Relaxed structures: Fm-3m NaH(100) on P-421m BaS3(100)

10 cells of NaH(100) on 4 of BaS3(100), with [011] along [010]; the film is strained by +2.1% and −1.0% in the plane and +0.0% along its normal. The learned potential PET-MAD placed the film on the substrate, for up to three pairs of terminations. DFT then relaxed up to 6 Å on each side of the interface, with the rest of the substrate held and the rest of the film rigid, and the same atoms of each slab alone.

The interface (24 Ba, 80 H, 80 Na and 72 S atoms), relaxed in r2SCAN+rVV10:
256
Lattice="0 6.8689 0 -16.6552 0 0 0 0 51.84" pbc="T T F"
S -14.52 1.434 6.521
S -10.356 1.434 6.521
S -6.192 1.434 6.521
S -2.028 1.434 6.521
S -13.4 0.137 7.657
S -9.236 0.137 7.657
S -5.072 0.137 7.657
S -0.908 0.137 7.657
Ba -12.511 3.363 7.992
Ba -8.347 3.363 7.992
Ba -4.184 3.363 7.992
Ba -0.02 3.363 7.992
S -14.518 5.71 8.908
S -10.354 5.71 8.908
S -6.19 5.71 8.908
S -2.027 5.71 8.908
S -14.668 2.168 10.063
S -10.504 2.168 10.063
S -6.34 2.168 10.063
S -2.176 2.168 10.063
Ba -12.519 6.821 11.222
Ba -8.355 6.821 11.222
Ba -4.191 6.821 11.222
Ba -0.027 6.821 11.222
S -15.799 3.409 11.29
S -11.635 3.409 11.29
S -7.471 3.409 11.29
S -3.308 3.409 11.29
S -14.669 4.665 12.483
S -10.505 4.665 12.483
S -6.341 4.665 12.483
S -2.177 4.665 12.483
S -14.478 1.231 13.456
S -10.314 1.231 13.456
S -6.15 1.231 13.456
S -1.987 1.231 13.456
S -13.355 0 14.686
S -9.191 0 14.686
S -5.028 0 14.686
S -0.864 0 14.686
Ba -12.491 3.434 14.686
Ba -8.328 3.434 14.686
Ba -4.164 3.434 14.686
Ba 0 3.434 14.686
S -14.478 5.638 15.917
S -10.314 5.638 15.917
S -6.15 5.638 15.917
S -1.987 5.638 15.917
S -14.669 2.204 16.89
S -10.505 2.204 16.89
S -6.341 2.204 16.89
S -2.177 2.204 16.89
Ba -12.491 0 18.121
Ba -8.328 0 18.121
Ba -4.164 0 18.121
Ba 0 0 18.121
S -15.792 3.434 18.121
S -11.628 3.434 18.121
S -7.464 3.434 18.121
S -3.3 3.434 18.121
S -14.669 4.665 19.352
S -10.505 4.665 19.352
S -6.341 4.665 19.352
S -2.177 4.665 19.352
S -14.478 1.231 20.325
S -10.314 1.231 20.325
S -6.15 1.231 20.325
S -1.987 1.231 20.325
S -5.008 0.008 21.547
S -13.347 6.864 21.543
S -9.186 6.859 21.538
S -0.858 6.865 21.546
Ba -16.646 3.416 21.58
Ba -12.478 3.413 21.588
Ba -8.306 3.418 21.598
Ba -4.153 3.419 21.585
S -14.468 5.629 22.78
S -10.316 5.637 22.778
S -1.978 5.635 22.79
S -6.125 5.652 22.799
S -14.656 2.19 23.774
S -2.201 2.182 23.802
S -10.483 2.252 23.854
S -6.301 2.255 23.889
Ba -12.538 0.001 24.944
Ba -8.347 0.011 24.858
Ba -16.64 6.853 24.941
S -15.817 3.448 24.974
Ba -4.117 6.817 24.984
S -11.604 3.508 25.103
S -7.45 3.515 25.111
S -3.285 3.466 25.054
S -14.63 4.704 26.107
S -2.019 4.7 26.105
S -10.481 4.897 26.167
S -6.358 4.907 26.182
H -13.404 0.471 27.838
H -0.208 0.516 27.848
H -3.619 0.465 28.046
H -10.085 0.398 28.299
Na -1.877 2.426 28.323
Na -15.102 2.465 28.274
H -6.849 0.416 28.497
Na -11.751 2.249 28.552
Na -5.234 2.225 28.623
Na -8.465 5.385 28.631
Na -15.182 5.622 28.638
Na -8.486 2.151 28.729
Na -11.745 5.469 28.654
Na -5.248 5.466 28.741
Na -1.935 5.607 28.683
H -0.167 3.945 28.816
H -13.383 3.878 28.878
H -3.6 3.86 28.872
H -10.103 3.738 28.995
H -6.888 3.74 28.997
H -15.159 2.136 31.023
H -1.835 2.138 31.029
Na -0.169 3.879 31.026
H -15.169 5.711 30.999
H -1.836 5.7 31.017
Na -10.153 0.432 31.075
Na -6.845 0.433 31.077
Na -13.487 0.488 31.088
Na -3.517 0.49 31.085
Na -0.175 0.522 31.083
H -11.841 2.092 31.071
H -8.505 2.078 31.143
H -5.157 2.105 31.099
Na -10.154 3.85 31.134
Na -6.855 3.844 31.148
Na -13.481 3.872 31.059
Na -3.516 3.86 31.081
H -8.503 5.618 31.096
H -5.149 5.643 31.085
H -11.845 5.663 31.051
H -13.497 0.456 33.459
H -10.166 0.456 33.459
H -6.835 0.456 33.459
H -3.504 0.456 33.459
H -0.173 0.456 33.459
Na -15.163 2.174 33.459
Na -11.832 2.174 33.459
Na -8.501 2.174 33.459
Na -5.17 2.174 33.459
Na -1.839 2.174 33.459
H -13.497 3.891 33.459
H -10.166 3.891 33.459
H -6.835 3.891 33.459
H -3.504 3.891 33.459
H -0.173 3.891 33.459
Na -15.163 5.608 33.459
Na -11.832 5.608 33.459
Na -8.501 5.608 33.459
Na -5.17 5.608 33.459
Na -1.839 5.608 33.459
Na -13.497 0.456 35.837
Na -10.166 0.456 35.837
Na -6.835 0.456 35.837
Na -3.504 0.456 35.837
Na -0.173 0.456 35.837
H -15.163 2.174 35.837
H -11.832 2.174 35.837
H -8.501 2.174 35.837
H -5.17 2.174 35.837
H -1.839 2.174 35.837
Na -13.497 3.891 35.837
Na -10.166 3.891 35.837
Na -6.835 3.891 35.837
Na -3.504 3.891 35.837
Na -0.173 3.891 35.837
H -15.163 5.608 35.837
H -11.832 5.608 35.837
H -8.501 5.608 35.837
H -5.17 5.608 35.837
H -1.839 5.608 35.837
H -13.497 0.456 38.216
H -10.166 0.456 38.216
H -6.835 0.456 38.216
H -3.504 0.456 38.216
H -0.173 0.456 38.216
Na -15.163 2.174 38.216
Na -11.832 2.174 38.216
Na -8.501 2.174 38.216
Na -5.17 2.174 38.216
Na -1.839 2.174 38.216
H -13.497 3.891 38.216
H -10.166 3.891 38.216
H -6.835 3.891 38.216
H -3.504 3.891 38.216
H -0.173 3.891 38.216
Na -15.163 5.608 38.216
Na -11.832 5.608 38.216
Na -8.501 5.608 38.216
Na -5.17 5.608 38.216
Na -1.839 5.608 38.216
Na -13.497 0.456 40.595
Na -10.166 0.456 40.595
Na -6.835 0.456 40.595
Na -3.504 0.456 40.595
Na -0.173 0.456 40.595
H -15.163 2.174 40.595
H -11.832 2.174 40.595
H -8.501 2.174 40.595
H -5.17 2.174 40.595
H -1.839 2.174 40.595
Na -13.497 3.891 40.595
Na -10.166 3.891 40.595
Na -6.835 3.891 40.595
Na -3.504 3.891 40.595
Na -0.173 3.891 40.595
H -15.163 5.608 40.595
H -11.832 5.608 40.595
H -8.501 5.608 40.595
H -5.17 5.608 40.595
H -1.839 5.608 40.595
H -13.495 0.463 42.96
H -10.164 0.463 42.96
H -6.833 0.463 42.96
H -3.501 0.463 42.96
H -0.17 0.463 42.96
Na -15.153 2.18 42.965
Na -11.822 2.18 42.965
Na -8.491 2.18 42.965
Na -5.16 2.18 42.965
Na -1.829 2.18 42.965
H -13.495 3.898 42.96
H -10.164 3.898 42.96
H -6.833 3.898 42.96
H -3.501 3.898 42.96
H -0.17 3.898 42.96
Na -15.153 5.615 42.965
Na -11.822 5.615 42.965
Na -8.491 5.615 42.965
Na -5.16 5.615 42.965
Na -1.829 5.615 42.965
Na -13.495 0.457 45.33
Na -10.164 0.457 45.33
Na -6.833 0.457 45.33
Na -3.502 0.457 45.33
Na -0.171 0.457 45.33
Na -13.495 3.891 45.33
Na -10.164 3.891 45.33
Na -6.833 3.891 45.33
Na -3.502 3.891 45.33
Na -0.171 3.891 45.33
H -15.165 2.178 45.352
H -11.834 2.178 45.352
H -8.503 2.178 45.352
H -5.172 2.178 45.352
H -1.841 2.178 45.352
H -15.165 5.613 45.352
H -11.834 5.613 45.352
H -8.503 5.613 45.352
H -5.172 5.613 45.352
H -1.841 5.613 45.352

The strained slab of Fm-3m NaH(100) alone (80 H and 80 Na atoms), relaxed in r2SCAN+rVV10:
160
Lattice="0 6.8689 0 -16.6552 0 0 0 0 30.24" pbc="T T F"
H -13.502 0.506 6.804
H -10.168 0.493 6.81
H -6.838 0.498 6.8
H -3.503 0.503 6.805
H -0.17 0.496 6.8
Na -15.152 2.217 6.815
Na -11.823 2.21 6.821
Na -8.496 2.204 6.827
Na -5.159 2.213 6.819
Na -1.83 2.212 6.824
H -13.5 3.934 6.803
H -10.168 3.928 6.803
H -6.835 3.931 6.813
H -3.507 3.934 6.803
H -0.173 3.93 6.802
Na -11.833 5.649 6.823
Na -8.499 5.635 6.821
Na -1.84 5.648 6.817
Na -15.162 5.651 6.823
Na -5.171 5.654 6.827
Na -13.497 0.497 9.188
Na -10.168 0.486 9.192
Na -6.834 0.49 9.184
Na -3.501 0.493 9.189
Na -0.166 0.487 9.187
H -15.167 2.216 9.198
H -11.835 2.214 9.194
H -8.506 2.208 9.194
H -5.172 2.209 9.194
H -1.84 2.209 9.191
Na -13.497 3.924 9.189
Na -10.166 3.923 9.189
Na -6.835 3.923 9.189
Na -3.505 3.924 9.189
Na -0.177 3.921 9.189
H -11.83 5.649 9.19
H -8.504 5.644 9.193
H -5.17 5.647 9.187
H -1.839 5.643 9.19
H -15.163 5.651 9.191
H -13.498 0.491 11.546
H -10.167 0.491 11.546
H -6.836 0.491 11.546
H -3.505 0.491 11.546
H -0.174 0.491 11.546
Na -15.164 2.208 11.546
Na -11.833 2.208 11.546
Na -8.502 2.208 11.546
Na -5.17 2.208 11.546
Na -1.839 2.208 11.546
H -13.498 3.925 11.546
H -10.167 3.925 11.546
H -6.836 3.925 11.546
H -3.505 3.925 11.546
H -0.174 3.925 11.546
Na -15.164 5.642 11.546
Na -11.833 5.642 11.546
Na -8.502 5.642 11.546
Na -5.17 5.642 11.546
Na -1.839 5.642 11.546
Na -13.498 0.491 13.925
Na -10.167 0.491 13.925
Na -6.836 0.491 13.925
Na -3.505 0.491 13.925
Na -0.174 0.491 13.925
H -15.164 2.208 13.925
H -11.833 2.208 13.925
H -8.502 2.208 13.925
H -5.17 2.208 13.925
H -1.839 2.208 13.925
Na -13.498 3.925 13.925
Na -10.167 3.925 13.925
Na -6.836 3.925 13.925
Na -3.505 3.925 13.925
Na -0.174 3.925 13.925
H -15.164 5.642 13.925
H -11.833 5.642 13.925
H -8.502 5.642 13.925
H -5.17 5.642 13.925
H -1.839 5.642 13.925
H -13.498 0.491 16.304
H -10.167 0.491 16.304
H -6.836 0.491 16.304
H -3.505 0.491 16.304
H -0.174 0.491 16.304
Na -15.164 2.208 16.304
Na -11.833 2.208 16.304
Na -8.502 2.208 16.304
Na -5.17 2.208 16.304
Na -1.839 2.208 16.304
H -13.498 3.925 16.304
H -10.167 3.925 16.304
H -6.836 3.925 16.304
H -3.505 3.925 16.304
H -0.174 3.925 16.304
Na -15.164 5.642 16.304
Na -11.833 5.642 16.304
Na -8.502 5.642 16.304
Na -5.17 5.642 16.304
Na -1.839 5.642 16.304
Na -13.498 0.491 18.682
Na -10.167 0.491 18.682
Na -6.836 0.491 18.682
Na -3.505 0.491 18.682
Na -0.174 0.491 18.682
H -15.164 2.208 18.682
H -11.833 2.208 18.682
H -8.502 2.208 18.682
H -5.17 2.208 18.682
H -1.839 2.208 18.682
Na -13.498 3.925 18.682
Na -10.167 3.925 18.682
Na -6.836 3.925 18.682
Na -3.505 3.925 18.682
Na -0.174 3.925 18.682
H -15.164 5.642 18.682
H -11.833 5.642 18.682
H -8.502 5.642 18.682
H -5.17 5.642 18.682
H -1.839 5.642 18.682
H -13.495 0.497 21.048
H -10.164 0.497 21.048
H -6.833 0.497 21.048
H -3.502 0.497 21.048
H -0.171 0.497 21.048
H -13.495 3.932 21.048
H -10.164 3.932 21.048
H -6.833 3.932 21.048
H -3.502 3.932 21.048
H -0.171 3.932 21.048
Na -15.153 2.215 21.053
Na -11.822 2.215 21.053
Na -8.491 2.215 21.053
Na -5.16 2.215 21.053
Na -1.829 2.215 21.053
Na -15.153 5.649 21.053
Na -11.822 5.649 21.053
Na -8.491 5.649 21.053
Na -5.16 5.649 21.053
Na -1.829 5.649 21.053
Na -13.496 0.491 23.418
Na -10.165 0.491 23.418
Na -6.833 0.491 23.418
Na -3.502 0.491 23.418
Na -0.171 0.491 23.418
H -15.166 2.213 23.44
H -11.835 2.213 23.44
H -8.504 2.213 23.44
H -5.173 2.213 23.44
H -1.842 2.213 23.44
Na -13.496 3.926 23.418
Na -10.165 3.926 23.418
Na -6.833 3.926 23.418
Na -3.502 3.926 23.418
Na -0.171 3.926 23.418
H -15.166 5.647 23.44
H -11.835 5.647 23.44
H -8.504 5.647 23.44
H -5.173 5.647 23.44
H -1.842 5.647 23.44
